Relaxed structures from a DFT study of these cases:
- the etch step (*Si)2SiF2 + F2(g) → (*Si)SiF3 + *SiF (F2 breaking the Si-Si back bond; once the site has reacted with 1 HF) on Si(111), with one H on each top Si atom
- the etch step F2(g) → F (on a further Si) + F (on the site's own Si), with the surface's Si-Si (the named bond) and Si-Si parted (the first reaction of F2 near the Si-Si back bond of (*Si)2SiF2; once the site has reacted with 1 HF) on Si(111), with one H on each top Si atom

They can include metastable forms and reference structures, such as a clean host or a free molecule. Learned potentials proposed many of the starting structures, and made any amorphous part.

A slab (F2H18Si54), relaxed in r2SCAN+rVV10 with the first 27 atoms held:
74
Lattice="11.531 0 0 -5.7655 9.9861 0 0 0 22.5" pbc="T T F"
H 1.922 1.11 6
H 5.765 1.11 6
H 9.609 1.11 6
H 0 4.438 6
H 3.844 4.438 6
H 7.687 4.438 6
H -1.922 7.767 6
H 1.922 7.767 6
H 5.766 7.767 6
Si 1.922 1.11 7.496
Si 5.765 1.11 7.496
Si 9.609 1.11 7.496
Si 0 4.438 7.496
Si 3.844 4.438 7.496
Si 7.687 4.438 7.496
Si -1.922 7.767 7.496
Si 1.922 7.767 7.496
Si 5.766 7.767 7.496
Si 0 0 8.28
Si 3.844 0 8.28
Si 7.687 0 8.28
Si -1.922 3.329 8.28
Si 1.922 3.329 8.28
Si 5.766 3.329 8.28
Si -3.844 6.657 8.28
Si 0 6.657 8.28
Si 3.844 6.657 8.28
Si 3.848 0.031 10.646
Si 1.914 3.324 10.646
Si 5.764 3.333 10.63
Si 9.603 3.318 10.629
Si 0.028 6.644 10.646
Si -3.788 6.69 10.584
Si 3.846 6.653 10.63
Si 1.911 9.979 10.63
Si 5.754 9.985 10.629
Si 5.83 5.585 11.295
Si -0.011 2.212 11.432
Si 7.677 2.211 11.417
Si -1.913 5.54 11.396
Si -3.844 8.888 11.396
Si -0.01 8.87 11.423
Si 3.832 8.87 11.417
Si 3.838 2.254 11.483
Si 1.948 5.524 11.482
Si 5.837 5.585 13.601
H 4.546 4.833 13.709
Si -1.998 5.527 13.735
Si -3.901 8.816 13.735
Si -0.036 2.197 13.786
Si 7.645 2.186 13.769
Si -0.043 8.85 13.774
Si 3.795 8.853 13.769
Si 3.784 2.153 13.864
Si 1.84 5.526 13.862
Si 1.851 1.008 14.543
Si 9.571 1.085 14.536
Si -0.119 4.426 14.542
Si 7.628 4.406 14.508
Si -1.974 7.735 14.518
Si 5.708 7.724 14.509
Si 5.739 1.07 14.568
Si 1.876 7.759 14.567
Si 3.28 4.11 15.085
H 1.83 0.93 16.032
H 9.568 1.084 16.031
H -0.198 4.447 16.031
H 7.596 4.471 15.999
F 4.406 4.76 16.032
H -1.983 7.729 16.013
H 5.748 7.664 16
H 5.789 1.051 16.061
H 1.885 7.811 16.06
F 2.312 3.553 16.253

A slab (F2H18Si54), relaxed in r2SCAN+rVV10 with the first 27 atoms held:
74
Lattice="11.531 0 0 -5.7655 9.9861 0 0 0 25" pbc="T T F"
H 1.922 1.11 6
H 5.765 1.11 6
H 9.609 1.11 6
H 0 4.438 6
H 3.844 4.438 6
H 7.687 4.438 6
H -1.922 7.767 6
H 1.922 7.767 6
H 5.766 7.767 6
Si 1.922 1.11 7.496
Si 5.765 1.11 7.496
Si 9.609 1.11 7.496
Si 0 4.438 7.496
Si 3.844 4.438 7.496
Si 7.687 4.438 7.496
Si -1.922 7.767 7.496
Si 1.922 7.767 7.496
Si 5.766 7.767 7.496
Si 0 0 8.28
Si 3.844 0 8.28
Si 7.687 0 8.28
Si -1.922 3.329 8.28
Si 1.922 3.329 8.28
Si 5.766 3.329 8.28
Si -3.844 6.657 8.28
Si 0 6.657 8.28
Si 3.844 6.657 8.28
Si 3.848 0.032 10.646
Si 1.914 3.324 10.646
Si 5.764 3.334 10.63
Si 9.602 3.318 10.629
Si 0.027 6.645 10.646
Si -3.788 6.69 10.584
Si 3.846 6.653 10.63
Si 1.911 9.979 10.63
Si 5.754 9.985 10.629
Si 5.831 5.586 11.295
Si -0.011 2.212 11.432
Si 7.676 2.211 11.417
Si -1.913 5.541 11.396
Si -3.844 8.888 11.396
Si -0.011 8.87 11.423
Si 3.832 8.87 11.417
Si 3.838 2.254 11.484
Si 1.948 5.524 11.482
Si 5.837 5.585 13.601
H 4.544 4.834 13.708
Si -1.999 5.527 13.735
Si -3.901 8.816 13.735
Si -0.036 2.198 13.786
Si 7.645 2.186 13.769
Si -0.043 8.85 13.774
Si 3.795 8.854 13.768
Si 3.783 2.154 13.864
Si 1.839 5.526 13.862
Si 1.851 1.008 14.543
Si 9.57 1.085 14.536
Si -0.119 4.426 14.542
Si 7.628 4.406 14.508
Si -1.974 7.735 14.518
Si 5.707 7.724 14.509
Si 5.738 1.07 14.568
Si 1.876 7.76 14.567
Si 3.279 4.11 15.086
H 1.83 0.93 16.032
H 9.568 1.084 16.03
H -0.198 4.447 16.031
H 7.596 4.471 15.999
F 4.407 4.761 16.03
H -1.984 7.728 16.013
H 5.748 7.666 15.999
H 5.788 1.052 16.061
H 1.886 7.811 16.061
F 2.312 3.554 16.254

A slab (F4H18Si54), relaxed in r2SCAN+rVV10 with the first 27 atoms held:
76
Lattice="11.531 0 0 -5.7655 9.9861 0 0 0 25" pbc="T T F"
H 1.922 1.11 6
H 5.765 1.11 6
H 9.609 1.11 6
H 0 4.438 6
H 3.844 4.438 6
H 7.687 4.438 6
H -1.922 7.767 6
H 1.922 7.767 6
H 5.766 7.767 6
Si 1.922 1.11 7.496
Si 5.765 1.11 7.496
Si 9.609 1.11 7.496
Si 0 4.438 7.496
Si 3.844 4.438 7.496
Si 7.687 4.438 7.496
Si -1.922 7.767 7.496
Si 1.922 7.767 7.496
Si 5.766 7.767 7.496
Si 0 0 8.28
Si 3.844 0 8.28
Si 7.687 0 8.28
Si -1.922 3.329 8.28
Si 1.922 3.329 8.28
Si 5.766 3.329 8.28
Si -3.844 6.657 8.28
Si 0 6.657 8.28
Si 3.844 6.657 8.28
Si 3.836 0.037 10.641
Si -1.917 3.318 10.629
Si 5.774 3.335 10.633
Si 0.099 6.612 10.635
Si 3.756 6.598 10.64
Si -3.8 6.656 10.597
Si 1.917 9.981 10.627
Si 5.754 9.98 10.626
Si 1.904 3.458 10.651
Si 5.781 5.583 11.307
Si 0.031 2.227 11.382
Si 7.689 2.211 11.414
Si 3.803 2.292 11.418
Si -1.867 5.55 11.366
Si 3.833 8.832 11.373
Si -3.847 8.864 11.376
Si -0.015 8.853 11.355
Si 1.917 5.566 11.764
Si 5.887 5.523 13.621
Si 0.017 2.162 13.726
Si -1.887 5.521 13.705
Si -3.905 8.741 13.713
Si 3.829 8.828 13.716
Si -0.08 8.88 13.686
Si 3.75 2.063 13.788
Si 7.682 2.191 13.766
H 4.71 4.64 13.921
Si 1.839 0.924 14.53
Si 5.747 1.069 14.516
Si 9.613 1.063 14.503
Si 7.744 4.419 14.495
Si -1.945 7.721 14.508
Si 5.698 7.665 14.516
Si -0.183 4.278 14.729
Si 1.843 8.066 14.699
Si 1.433 5.863 15.282
F 3.115 5.207 15.371
Si 3.765 3.617 15.491
H 1.818 0.873 16.018
H 5.732 1.014 16.01
H 9.642 1.053 15.997
H 7.745 4.5 15.984
H -1.925 7.733 16.003
H 5.73 7.651 16.01
H -0.713 3.995 16.103
H 1.845 8.678 16.071
F 5.094 3.93 16.285
F 2.759 3.16 16.632
F 1.298 5.925 16.882

A slab (F4H18Si54), relaxed in r2SCAN+rVV10 with the first 27 atoms held:
76
Lattice="11.531 0 0 -5.7655 9.9861 0 0 0 25" pbc="T T F"
H 1.922 1.11 6
H 5.765 1.11 6
H 9.609 1.11 6
H 0 4.438 6
H 3.844 4.438 6
H 7.687 4.438 6
H -1.922 7.767 6
H 1.922 7.767 6
H 5.766 7.767 6
Si 1.922 1.11 7.496
Si 5.765 1.11 7.496
Si 9.609 1.11 7.496
Si 0 4.438 7.496
Si 3.844 4.438 7.496
Si 7.687 4.438 7.496
Si -1.922 7.767 7.496
Si 1.922 7.767 7.496
Si 5.766 7.767 7.496
Si 0 0 8.28
Si 3.844 0 8.28
Si 7.687 0 8.28
Si -1.922 3.329 8.28
Si 1.922 3.329 8.28
Si 5.766 3.329 8.28
Si -3.844 6.657 8.28
Si 0 6.657 8.28
Si 3.844 6.657 8.28
Si 3.854 0.001 10.617
Si 11.521 0.008 10.622
Si 5.768 3.348 10.631
Si 9.595 3.325 10.63
Si -3.803 6.686 10.589
Si 3.841 6.654 10.641
Si 1.915 9.983 10.624
Si 1.924 3.318 10.653
Si 0.044 6.606 10.667
Si 5.816 5.598 11.335
Si -0.013 2.222 11.423
Si 3.854 2.216 11.43
Si 7.67 2.214 11.417
Si -1.931 5.544 11.411
Si -0.001 8.845 11.377
Si -3.842 8.896 11.379
Si 3.838 8.88 11.408
Si 1.98 5.496 11.565
Si 5.743 5.731 13.644
Si -0.039 8.797 13.704
Si -3.852 8.931 13.711
Si 3.856 2.002 13.781
Si 7.61 2.214 13.767
Si -0.055 2.252 13.773
H 4.321 5.385 13.839
Si -2.118 5.541 13.75
Si 3.81 8.909 13.751
Si 1.78 5.559 13.998
Si 5.778 0.96 14.526
Si 1.851 1.112 14.547
Si 9.553 1.138 14.526
F 4.089 3.436 14.518
Si 7.479 4.436 14.527
Si -1.986 7.758 14.505
Si 1.879 7.828 14.541
Si 5.775 7.879 14.504
Si -0.223 4.464 14.555
H 1.849 0.968 16.029
H 5.759 0.953 16.02
H 9.563 1.121 16.02
H -0.302 4.388 16.045
H 7.506 4.468 16.018
Si 2.739 4.887 16.034
H -1.97 7.784 15.998
H 5.811 7.837 15.996
H 1.855 8.016 16.019
F 4.234 5.282 16.383
F 2.5 3.397 16.524
F 1.882 5.724 17.081

A slab (F4H18Si54), relaxed in r2SCAN+rVV10 with the first 27 atoms held:
76
Lattice="11.531 0 0 -5.7655 9.9861 0 0 0 25" pbc="T T F"
H 1.922 1.11 6
H 5.765 1.11 6
H 9.609 1.11 6
H 0 4.438 6
H 3.844 4.438 6
H 7.687 4.438 6
H -1.922 7.767 6
H 1.922 7.767 6
H 5.766 7.767 6
Si 1.922 1.11 7.496
Si 5.765 1.11 7.496
Si 9.609 1.11 7.496
Si 0 4.438 7.496
Si 3.844 4.438 7.496
Si 7.687 4.438 7.496
Si -1.922 7.767 7.496
Si 1.922 7.767 7.496
Si 5.766 7.767 7.496
Si 0 0 8.28
Si 3.844 0 8.28
Si 7.687 0 8.28
Si -1.922 3.329 8.28
Si 1.922 3.329 8.28
Si 5.766 3.329 8.28
Si -3.844 6.657 8.28
Si 0 6.657 8.28
Si 3.844 6.657 8.28
Si 1.937 3.335 10.649
Si 9.614 3.311 10.625
Si -0.075 6.693 10.575
Si 3.835 6.654 10.631
Si 7.672 6.657 10.617
Si -5.752 9.982 10.628
Si 1.937 9.976 10.629
Si 3.857 0.061 10.668
Si 5.772 3.326 10.655
Si 1.831 5.599 11.286
Si 0.014 2.215 11.414
Si 7.697 2.204 11.426
Si -1.944 5.532 11.381
Si 5.764 5.546 11.434
Si -3.818 8.875 11.392
Si 0.006 8.879 11.403
Si 3.861 8.866 11.416
Si 3.866 2.277 11.581
Si 1.736 5.521 13.594
F 2.934 4.423 13.709
Si -1.93 5.495 13.716
Si 0.096 8.7 13.738
Si -3.79 8.823 13.728
Si 0.035 2.172 13.762
Si 7.717 2.151 13.777
Si 5.921 5.574 13.782
Si 3.905 8.82 13.767
Si 3.941 2.021 14.019
H 4.748 4.928 14.376
Si 9.65 1.054 14.53
Si -0.059 4.392 14.523
Si 7.755 4.372 14.545
Si 2.036 7.626 14.53
Si -1.88 7.696 14.508
Si 5.849 7.761 14.544
Si 5.902 0.876 14.566
Si 1.91 0.993 14.56
H 1.752 0.899 16.039
H 9.651 1.065 16.025
Si 4.038 3.219 16.041
H 7.873 4.431 16.028
H -0.036 4.464 16.013
H 1.977 7.614 16.021
H -1.888 7.696 16.003
H 5.859 7.792 16.037
H 6.003 0.834 16.057
F 2.995 4.386 16.318
F 5.447 3.786 16.506
F 3.711 2.124 17.144
